Relaxed point defects in MgZrO3 (R3c)

Each is one defect in a periodic cell, named by the atoms that it adds and removes. Nearby atoms may have rearranged, and its site needn't be the most stable one. Unless it was free, the lattice is the bulk crystal's, which may come from another functional.

Cr in place of one Zr atom (CrMg38O114Zr37, atomic moments summing to 1.8 μB), relaxed in r2SCAN:
190
Lattice="7.932 10.6856 4.7455 13.22 -1.5265 -4.7455 -5.288 12.2121 -4.7455" pbc="T T T"
Mg 7.941 10.689 -9.412
O 8.632 9.328 -7.905
O 6.417 10.746 -7.899
O 8.771 12.009 -7.909
Mg 5.365 9.204 -7.083
Mg 10.498 9.185 -7.109
Mg 7.953 13.675 -7.109
Zr 10.576 6.105 -6.477
Zr 2.644 10.681 -6.475
Cr 7.931 10.719 -6.523
Zr 10.577 15.269 -6.476
O 9.565 10.533 -5.655
O 7.212 12.173 -5.662
O 12.426 3.199 -5.612
O 9.527 4.582 -5.615
O 7.137 5.974 -5.619
O 12.418 5.962 -5.611
O 4.528 7.787 -5.609
O 9.786 7.772 -5.61
O 1.591 9.161 -5.613
O 12.119 9.196 -5.612
O 6.929 9.29 -5.613
O -0.799 10.538 -5.614
O 4.471 10.542 -5.602
O 1.85 12.355 -5.616
O 12.4 12.352 -5.622
O 4.253 13.723 -5.617
O 9.522 13.75 -5.611
O 7.128 15.063 -5.611
O 12.419 15.117 -5.614
O 9.781 16.936 -5.609
O 12.168 18.32 -5.611
Mg 7.926 7.69 -4.783
Mg 5.317 12.18 -4.759
Mg 10.528 12.191 -4.782
Mg 10.576 3.051 -4.742
Mg 2.66 7.644 -4.74
Mg 13.203 7.645 -4.745
Mg -0.001 12.213 -4.745
Mg 7.932 16.78 -4.745
Mg 13.222 16.79 -4.741
Zr 10.594 -0.009 -4.082
Zr 7.935 4.594 -4.104
Zr 13.225 4.573 -4.099
Zr 10.547 9.144 -4.102
Zr -0.012 9.162 -4.096
Zr 5.325 9.178 -4.118
Zr -2.65 13.736 -4.084
Zr 2.651 13.729 -4.106
Zr 7.951 13.737 -4.1
Zr 13.207 13.733 -4.106
Zr 10.587 18.329 -4.091
Zr 15.857 18.334 -4.08
O 6.35 7.638 -3.253
O 11.344 10.833 -3.276
O 6.096 13.574 -3.267
O 8.737 -0.15 -3.24
O 6.079 1.669 -3.246
O 11.384 1.658 -3.228
O 14.266 3.043 -3.235
O 3.694 3.058 -3.237
O 8.985 3.058 -3.243
O 6.09 4.432 -3.244
O 11.382 4.425 -3.235
O 3.438 6.252 -3.24
O 8.731 6.252 -3.239
O 14.006 6.252 -3.235
O 1.05 7.645 -3.238
O 11.61 7.646 -3.236
O -1.862 9.029 -3.236
O 3.465 9.012 -3.239
O 8.727 9.006 -3.22
O 14.009 9.009 -3.244
O 0.787 10.829 -3.237
O 6.074 10.84 -3.218
O 16.656 10.826 -3.233
O -1.609 12.21 -3.234
O 3.695 12.215 -3.236
O 8.981 12.209 -3.243
O 14.266 12.215 -3.243
O 0.8 13.588 -3.244
O 11.367 13.59 -3.245
O 16.666 13.587 -3.241
O -1.848 15.414 -3.24
O 3.438 15.406 -3.243
O 8.724 15.392 -3.235
O 14.009 15.405 -3.244
O 1.053 16.796 -3.24
O 6.348 16.789 -3.243
O 11.626 16.797 -3.237
O 16.911 16.798 -3.238
O 3.449 18.169 -3.231
O 8.738 18.163 -3.235
O 14.018 18.177 -3.235
O 11.4 19.993 -3.231
Mg 7.932 1.523 -2.376
Mg 0.004 6.108 -2.368
Mg 5.29 6.11 -2.376
Mg 10.575 6.102 -2.368
Mg 15.863 6.109 -2.366
Mg 2.646 10.682 -2.375
Mg 7.928 10.685 -2.378
Mg 13.207 10.685 -2.383
Mg 0 15.265 -2.374
Mg 5.292 15.258 -2.38
Mg 10.58 15.265 -2.367
Mg 15.862 15.264 -2.374
Mg 7.933 19.844 -2.368
Zr -0.003 3.05 -1.723
Zr 10.574 3.044 -1.733
Zr 5.291 3.052 -1.728
Zr 2.649 7.642 -1.732
Zr 7.932 7.629 -1.73
Zr 13.221 7.631 -1.724
Zr 18.515 7.629 -1.723
Zr -0.007 12.214 -1.735
Zr 5.284 12.21 -1.726
Zr 10.572 12.214 -1.737
Zr 15.865 12.212 -1.725
Zr 2.642 16.79 -1.724
Zr 7.932 16.798 -1.72
Zr 13.222 16.795 -1.731
Zr 5.287 21.378 -1.724
O 4.239 1.533 -0.865
O 1.834 2.897 -0.85
O 7.14 2.9 -0.873
O 4.496 4.723 -0.867
O 9.788 4.717 -0.863
O 1.596 6.112 -0.866
O 6.879 6.106 -0.867
O 12.172 6.103 -0.869
O 4.49 7.485 -0.863
O 9.777 7.477 -0.861
O 15.066 7.489 -0.862
O 1.841 9.307 -0.869
O 7.139 9.302 -0.862
O 12.42 9.305 -0.873
O 4.234 10.693 -0.861
O 9.526 10.691 -0.866
O 14.814 10.687 -0.87
O 1.835 12.063 -0.865
O 7.13 12.066 -0.863
O 12.418 12.06 -0.878
O 17.708 12.056 -0.855
O 4.495 13.89 -0.871
O 9.784 13.883 -0.868
O 15.071 13.887 -0.872
O 1.586 15.264 -0.872
O 6.883 15.266 -0.869
O 12.169 15.272 -0.867
O 4.489 16.645 -0.867
O 9.779 16.649 -0.867
O 1.854 18.463 -0.86
O 7.129 18.464 -0.864
O 1.848 0.139 -0.844
O 17.736 9.297 -0.843
O 20.114 10.688 -0.842
O 4.232 19.87 -0.846
O 1.84 21.234 -0.841
Mg 2.645 4.577 0.002
Mg 7.934 4.576 0.003
Mg 5.288 9.162 0.006
Mg 10.572 9.157 0.004
Mg 15.873 9.165 0.006
Mg 2.641 13.738 0.002
Mg 7.935 13.737 0.006
Mg 13.221 13.739 -0.001
Mg 5.275 18.324 0.006
Zr 5.288 6.107 0.643
Zr 10.577 6.104 0.647
Zr 2.64 10.686 0.644
Zr 7.932 10.685 0.644
Zr 13.218 10.683 0.639
Zr 5.289 15.265 0.642
Zr 10.577 15.267 0.645
O 3.441 5.96 1.505
O 6.085 7.777 1.514
O 11.369 7.774 1.509
O 3.693 9.168 1.512
O 8.982 9.164 1.513
O 14.271 9.159 1.497
O 6.09 10.537 1.514
O 11.374 10.539 1.509
O 8.725 12.355 1.513
O 6.336 13.74 1.513
O 8.733 15.115 1.508
O 6.084 16.94 1.502
Mg 7.936 7.632 2.389
Mg 5.288 12.209 2.388
Mg 10.576 12.215 2.386

Cr in place of one Zr atom (CrMg38O114Zr37, charge +1, atomic moments summing to 0.9 μB), loosely relaxed in r2SCAN:
190
Lattice="7.932 10.6856 4.7455 13.22 -1.5265 -4.7455 -5.288 12.2121 -4.7455" pbc="T T T"
Mg 7.93 10.682 -9.424
O 8.639 9.319 -7.903
O 6.424 10.744 -7.909
O 8.727 11.985 -7.906
Mg 10.519 9.14 -7.152
Mg 5.333 9.215 -7.115
Mg 7.942 13.68 -7.113
Zr 10.572 6.104 -6.476
Zr 2.638 10.689 -6.479
Cr 7.942 10.705 -6.501
Zr 10.57 15.269 -6.477
O 6.994 9.387 -5.672
O 9.45 10.607 -5.712
O 7.201 12.141 -5.691
O 12.422 3.201 -5.608
O 9.526 4.59 -5.61
O 7.144 5.988 -5.618
O 12.413 5.968 -5.606
O 4.554 7.813 -5.61
O 9.788 7.815 -5.621
O 1.595 9.164 -5.611
O 12.088 9.212 -5.606
O -0.804 10.54 -5.609
O 4.482 10.535 -5.61
O 1.843 12.355 -5.61
O 12.392 12.358 -5.614
O 4.245 13.721 -5.612
O 9.509 13.737 -5.613
O 7.125 15.052 -5.608
O 12.411 15.118 -5.611
O 9.777 16.934 -5.607
O 12.166 18.321 -5.611
Mg 7.939 7.682 -4.775
Mg 10.572 3.054 -4.74
Mg 2.658 7.641 -4.747
Mg 13.216 7.64 -4.749
Mg -0.01 12.215 -4.741
Mg 5.303 12.184 -4.749
Mg 10.559 12.249 -4.722
Mg 7.928 16.784 -4.745
Mg 13.217 16.794 -4.744
Zr 10.59 -0.004 -4.09
Zr 7.932 4.591 -4.101
Zr 13.22 4.572 -4.095
Zr 10.595 9.087 -4.056
Zr -0.003 9.158 -4.103
Zr 5.264 9.19 -4.086
Zr -2.665 13.735 -4.091
Zr 2.641 13.735 -4.101
Zr 13.219 13.748 -4.1
Zr 7.952 13.761 -4.082
Zr 10.583 18.327 -4.094
Zr 15.851 18.329 -4.09
O 8.733 6.264 -3.251
O 6.353 7.663 -3.284
O 8.724 9.022 -3.266
O 11.332 10.827 -3.294
O 8.984 12.209 -3.261
O 6.092 13.573 -3.273
O 8.737 -0.148 -3.236
O 6.071 1.669 -3.243
O 11.376 1.658 -3.222
O 14.258 3.04 -3.233
O 3.689 3.061 -3.234
O 8.982 3.061 -3.236
O 6.089 4.437 -3.241
O 11.38 4.42 -3.229
O 3.438 6.266 -3.248
O 14.005 6.251 -3.233
O 1.052 7.642 -3.235
O 11.615 7.61 -3.222
O -1.853 9.016 -3.243
O 3.446 9.029 -3.232
O 13.998 9.004 -3.249
O 0.771 10.83 -3.23
O 6.072 10.842 -3.23
O 16.651 10.829 -3.231
O -1.636 12.212 -3.212
O 3.688 12.215 -3.238
O 14.263 12.219 -3.24
O 0.787 13.588 -3.238
O 11.373 13.595 -3.238
O 16.664 13.589 -3.241
O -1.862 15.407 -3.236
O 3.433 15.407 -3.241
O 8.733 15.398 -3.229
O 14.013 15.419 -3.239
O 1.047 16.802 -3.246
O 6.347 16.791 -3.244
O 11.63 16.807 -3.232
O 16.912 16.805 -3.233
O 3.443 18.17 -3.235
O 8.735 18.165 -3.236
O 14.017 18.192 -3.226
O 11.389 19.996 -3.235
Mg 7.925 1.525 -2.375
Mg -0.002 6.107 -2.365
Mg 5.29 6.119 -2.384
Mg 10.567 6.08 -2.351
Mg 15.864 6.105 -2.367
Mg 2.628 10.697 -2.36
Mg 7.927 10.69 -2.389
Mg 13.205 10.686 -2.385
Mg -0.008 15.273 -2.376
Mg 5.289 15.261 -2.38
Mg 10.589 15.272 -2.358
Mg 15.866 15.268 -2.373
Mg 7.929 19.846 -2.37
Zr 10.566 3.041 -1.727
Zr -0.011 3.052 -1.73
Zr 5.284 3.055 -1.727
Zr 2.637 7.631 -1.722
Zr 7.931 7.636 -1.737
Zr 13.239 7.625 -1.709
Zr 18.511 7.629 -1.73
Zr -0.011 12.226 -1.731
Zr 5.283 12.213 -1.724
Zr 10.568 12.215 -1.726
Zr 15.862 12.216 -1.724
Zr 2.638 16.794 -1.727
Zr 7.929 16.803 -1.716
Zr 13.226 16.799 -1.729
Zr 5.283 21.379 -1.731
O 4.226 1.536 -0.853
O 7.132 2.9 -0.87
O 4.489 4.727 -0.87
O 9.785 4.717 -0.86
O 1.592 6.111 -0.862
O 6.879 6.117 -0.881
O 12.169 6.104 -0.865
O 4.487 7.491 -0.875
O 9.773 7.481 -0.871
O 15.071 7.493 -0.861
O 1.839 9.309 -0.87
O 7.136 9.307 -0.877
O 12.417 9.302 -0.88
O 4.227 10.697 -0.862
O 9.523 10.686 -0.878
O 14.81 10.688 -0.872
O 1.826 12.064 -0.858
O 7.132 12.068 -0.874
O 12.415 12.06 -0.881
O 17.705 12.058 -0.853
O 4.492 13.89 -0.873
O 9.783 13.883 -0.868
O 15.07 13.896 -0.87
O 1.58 15.266 -0.871
O 6.881 15.27 -0.871
O 12.172 15.28 -0.862
O 4.483 16.646 -0.868
O 9.781 16.652 -0.869
O 1.849 18.464 -0.86
O 7.129 18.465 -0.865
O 1.842 0.136 -0.845
O 1.822 2.895 -0.846
O 17.735 9.296 -0.845
O 20.11 10.69 -0.846
O 4.232 19.872 -0.846
O 1.836 21.231 -0.847
Mg 2.64 4.574 0.004
Mg 7.928 4.58 0
Mg 5.285 9.164 0.003
Mg 10.57 9.157 0.005
Mg 15.874 9.169 0.006
Mg 2.639 13.74 0.004
Mg 7.931 13.74 0.005
Mg 13.218 13.741 0.002
Mg 5.275 18.324 0.003
Zr 5.283 6.11 0.638
Zr 7.928 10.688 0.64
Zr 13.217 10.684 0.638
Zr 5.285 15.269 0.642
Zr 10.575 15.27 0.648
Zr 10.573 6.105 0.652
Zr 2.639 10.687 0.652
O 3.438 5.956 1.505
O 6.081 7.777 1.506
O 11.367 7.775 1.506
O 3.687 9.166 1.509
O 8.979 9.167 1.506
O 14.27 9.161 1.501
O 6.087 10.538 1.506
O 11.374 10.542 1.506
O 8.72 12.356 1.507
O 6.332 13.743 1.508
O 8.733 15.121 1.507
O 6.077 16.944 1.512
Mg 7.931 7.636 2.382
Mg 5.286 12.209 2.384
Mg 10.568 12.215 2.382
